Relaxed surfaces of Hf3BN2 (Immm)

Miller indices refer to the conventional cell with roughly a = 3.3 Å, b = 4.6 Å, c = 9.8 Å. A slab's termination, or an adsorbate's site, needn't be the most stable one. Unless it was free, the lattice is the bulk crystal's, which may come from another functional.

A (010) slab (4 B, 12 Hf and 8 N atoms), relaxed in RPBE:
24
Lattice="3.3081 0 0 0 9.9206 0 0 0 21.9757" pbc="T T F"
B 1.654 4.96 7.338
N 1.654 1.586 7.516
N 1.654 8.334 7.516
Hf 0 0 7.641
Hf 0 3.228 7.594
Hf 0 6.692 7.594
N 0 3.318 9.751
Hf 1.654 4.96 9.785
N 0 6.603 9.751
B 0 0 9.868
Hf 1.654 1.655 9.898
Hf 1.654 8.266 9.898
Hf 0 3.305 12.078
B 1.654 4.96 12.108
Hf 0 6.615 12.078
Hf 0 0 12.191
N 1.654 1.643 12.224
N 1.654 8.278 12.224
Hf 1.654 4.96 14.335
Hf 1.654 1.732 14.382
Hf 1.654 8.189 14.382
N 0 3.374 14.46
N 0 6.546 14.46
B 0 0 14.637

A (010) slab with H added as an adsorbate (8 B, 1 H, 24 Hf and 16 N atoms), relaxed in RPBE with the first 24 atoms held:
49
Lattice="6.6162 0 0 0 9.9206 0 0 0 21.9757" pbc="T T F"
B 1.654 4.96 6.088
B 4.962 4.96 6.088
N 1.654 1.586 6.266
N 4.962 1.586 6.266
Hf 0 3.228 6.344
Hf 3.308 3.228 6.344
Hf 0 6.692 6.344
Hf 3.308 6.692 6.344
N 1.654 8.334 6.266
N 4.962 8.334 6.266
Hf 0 0 6.391
Hf 3.308 0 6.391
N 0 3.318 8.501
N 3.308 3.318 8.501
Hf 1.654 4.96 8.535
Hf 4.962 4.96 8.535
N 0 6.603 8.501
N 3.308 6.603 8.501
B 0 0 8.618
B 3.308 0 8.618
Hf 1.654 1.655 8.648
Hf 4.962 1.655 8.648
Hf 1.654 8.266 8.648
Hf 4.962 8.266 8.648
Hf 0 3.309 10.826
Hf 3.308 3.314 10.812
Hf 0 6.608 10.825
Hf 3.308 6.609 10.816
Hf 0 0.015 10.947
B 1.653 4.959 10.858
B 4.963 4.959 10.858
Hf 3.308 9.919 10.938
N 1.655 1.638 10.984
N 4.961 1.638 10.984
N 1.648 8.283 10.987
N 4.968 8.283 10.987
Hf 1.679 1.734 13.122
Hf 4.937 1.734 13.122
Hf 1.646 4.959 13.077
Hf 4.97 4.959 13.077
Hf 1.676 8.167 13.123
Hf 4.941 8.167 13.123
N 3.308 3.338 13.195
N 0 3.378 13.209
N 0 6.539 13.2
N 3.308 6.538 13.225
B 0 9.89 13.428
B 3.308 9.911 13.367
H 0 0.829 14.371

A (010) slab with H added as an adsorbate (8 B, 1 H, 24 Hf and 16 N atoms), relaxed in RPBE with the first 24 atoms held:
49
Lattice="6.6162 0 0 0 9.9206 0 0 0 21.9757" pbc="T T F"
B 1.654 4.96 6.088
B 4.962 4.96 6.088
N 1.654 1.586 6.266
N 4.962 1.586 6.266
Hf 0 3.228 6.344
Hf 3.308 3.228 6.344
Hf 0 6.692 6.344
Hf 3.308 6.692 6.344
N 1.654 8.334 6.266
N 4.962 8.334 6.266
Hf 0 0 6.391
Hf 3.308 0 6.391
N 0 3.318 8.501
N 3.308 3.318 8.501
Hf 1.654 4.96 8.535
Hf 4.962 4.96 8.535
N 0 6.603 8.501
N 3.308 6.603 8.501
B 0 0 8.618
B 3.308 0 8.618
Hf 1.654 1.655 8.648
Hf 4.962 1.655 8.648
Hf 1.654 8.266 8.648
Hf 4.962 8.266 8.648
Hf 0 3.314 10.822
Hf 3.308 3.317 10.808
Hf 0 6.607 10.822
Hf 3.308 6.604 10.808
Hf 3.308 0 10.934
B 1.653 4.96 10.858
B 4.964 4.96 10.858
Hf 0 0 10.964
N 1.653 1.641 10.986
N 4.963 1.641 10.986
N 1.653 8.28 10.986
N 4.963 8.28 10.986
Hf 1.682 1.754 13.112
Hf 4.935 1.754 13.112
Hf 1.649 4.96 13.078
Hf 4.967 4.96 13.078
Hf 1.682 8.167 13.112
Hf 4.935 8.167 13.112
N 0 3.375 13.213
N 3.308 3.367 13.216
N 0 6.545 13.213
N 3.308 6.554 13.216
B 0 0 13.384
B 3.308 0 13.374
H 0 0 14.626

A (010) slab with N added as an adsorbate (8 B, 24 Hf and 17 N atoms), relaxed in RPBE with the first 24 atoms held:
49
Lattice="6.6162 0 0 0 9.9206 0 0 0 21.9757" pbc="T T F"
B 1.654 4.96 6.088
B 4.962 4.96 6.088
N 1.654 1.586 6.266
N 4.962 1.586 6.266
Hf 0 3.228 6.344
Hf 3.308 3.228 6.344
Hf 0 6.692 6.344
Hf 3.308 6.692 6.344
N 1.654 8.334 6.266
N 4.962 8.334 6.266
Hf 0 0 6.391
Hf 3.308 0 6.391
N 0 3.318 8.501
N 3.308 3.318 8.501
Hf 1.654 4.96 8.535
Hf 4.962 4.96 8.535
N 0 6.603 8.501
N 3.308 6.603 8.501
B 0 0 8.618
B 3.308 0 8.618
Hf 1.654 1.655 8.648
Hf 4.962 1.655 8.648
Hf 1.654 8.266 8.648
Hf 4.962 8.266 8.648
Hf 0 3.304 10.816
Hf 3.308 3.307 10.815
B 1.655 4.962 10.844
B 4.961 4.962 10.844
Hf 3.308 6.633 10.838
Hf 0 6.617 10.855
Hf 0 9.905 10.915
Hf 3.308 9.91 10.949
N 1.646 1.639 10.959
N 4.97 1.639 10.959
N 1.646 8.288 10.993
N 4.97 8.288 10.993
Hf 1.684 1.802 13.108
Hf 4.932 1.802 13.108
Hf 1.641 4.965 13.073
Hf 4.975 4.965 13.073
N 0 6.435 13.115
N 0 3.387 13.188
N 3.308 3.356 13.216
N 3.308 6.572 13.239
Hf 1.684 8.186 13.22
Hf 4.933 8.186 13.22
B 3.308 0.036 13.376
B 0 0.117 13.791
N 0 8.813 14.434

A (010) slab with N added as an adsorbate (8 B, 24 Hf and 17 N atoms), relaxed in RPBE with the first 24 atoms held:
49
Lattice="6.6162 0 0 0 9.9206 0 0 0 21.9757" pbc="T T F"
B 1.654 4.96 6.088
B 4.962 4.96 6.088
N 1.654 1.586 6.266
N 4.962 1.586 6.266
Hf 0 3.228 6.344
Hf 3.308 3.228 6.344
Hf 0 6.692 6.344
Hf 3.308 6.692 6.344
N 1.654 8.334 6.266
N 4.962 8.334 6.266
Hf 0 0 6.391
Hf 3.308 0 6.391
N 0 3.318 8.501
N 3.308 3.318 8.501
Hf 1.654 4.96 8.535
Hf 4.962 4.96 8.535
N 0 6.603 8.501
N 3.308 6.603 8.501
B 0 0 8.618
B 3.308 0 8.618
Hf 1.654 1.655 8.648
Hf 4.962 1.655 8.648
Hf 1.654 8.266 8.648
Hf 4.962 8.266 8.648
Hf 3.315 3.308 10.815
Hf 6.609 3.308 10.815
Hf 3.315 6.613 10.815
Hf 6.609 6.613 10.815
Hf 3.314 0 10.932
Hf 6.611 0 10.932
B 1.654 4.96 10.853
B 4.962 4.96 10.856
N 1.654 1.635 10.973
N 4.962 1.626 10.984
N 1.654 8.286 10.973
N 4.962 8.295 10.984
Hf 4.962 1.71 13.145
Hf 1.654 1.862 13.116
Hf 1.654 4.96 13.08
Hf 4.962 4.961 13.08
Hf 1.654 8.059 13.116
Hf 4.962 8.211 13.145
N 3.317 3.389 13.207
N 6.607 3.389 13.207
N 3.318 6.532 13.207
N 6.607 6.532 13.207
B 0.157 0 13.582
B 3.151 0 13.582
N 1.654 0 14.125

A (010) slab (8 B, 24 Hf and 16 N atoms), relaxed in RPBE with the first 24 atoms held:
48
Lattice="6.6162 0 0 0 9.9206 0 0 0 21.9757" pbc="T T F"
B 1.654 4.96 6.088
B 4.962 4.96 6.088
N 1.654 1.586 6.266
N 4.962 1.586 6.266
Hf 0 3.228 6.344
Hf 3.308 3.228 6.344
Hf 0 6.692 6.344
Hf 3.308 6.692 6.344
N 1.654 8.334 6.266
N 4.962 8.334 6.266
Hf 0 0 6.391
Hf 3.308 0 6.391
N 0 3.318 8.501
N 3.308 3.318 8.501
Hf 1.654 4.96 8.535
Hf 4.962 4.96 8.535
N 0 6.603 8.501
N 3.308 6.603 8.501
B 0 0 8.618
B 3.308 0 8.618
Hf 1.654 1.655 8.648
Hf 4.962 1.655 8.648
Hf 1.654 8.266 8.648
Hf 4.962 8.266 8.648
Hf 0 3.307 10.828
Hf 3.308 3.307 10.829
Hf 0 6.615 10.827
Hf 3.308 6.616 10.828
Hf 0 0.001 10.941
Hf 3.308 0.001 10.94
B 1.654 4.961 10.858
B 4.962 4.961 10.858
N 1.655 1.643 10.977
N 4.962 1.643 10.977
N 1.655 8.279 10.976
N 4.962 8.279 10.976
Hf 1.653 1.736 13.131
Hf 4.963 1.736 13.131
Hf 1.654 4.962 13.083
Hf 4.962 4.962 13.083
Hf 1.653 8.189 13.13
Hf 4.963 8.189 13.13
N 0 3.374 13.209
N 3.308 3.376 13.209
N 0 6.55 13.208
N 3.308 6.549 13.208
B 0 0.002 13.385
B 3.308 0.003 13.391
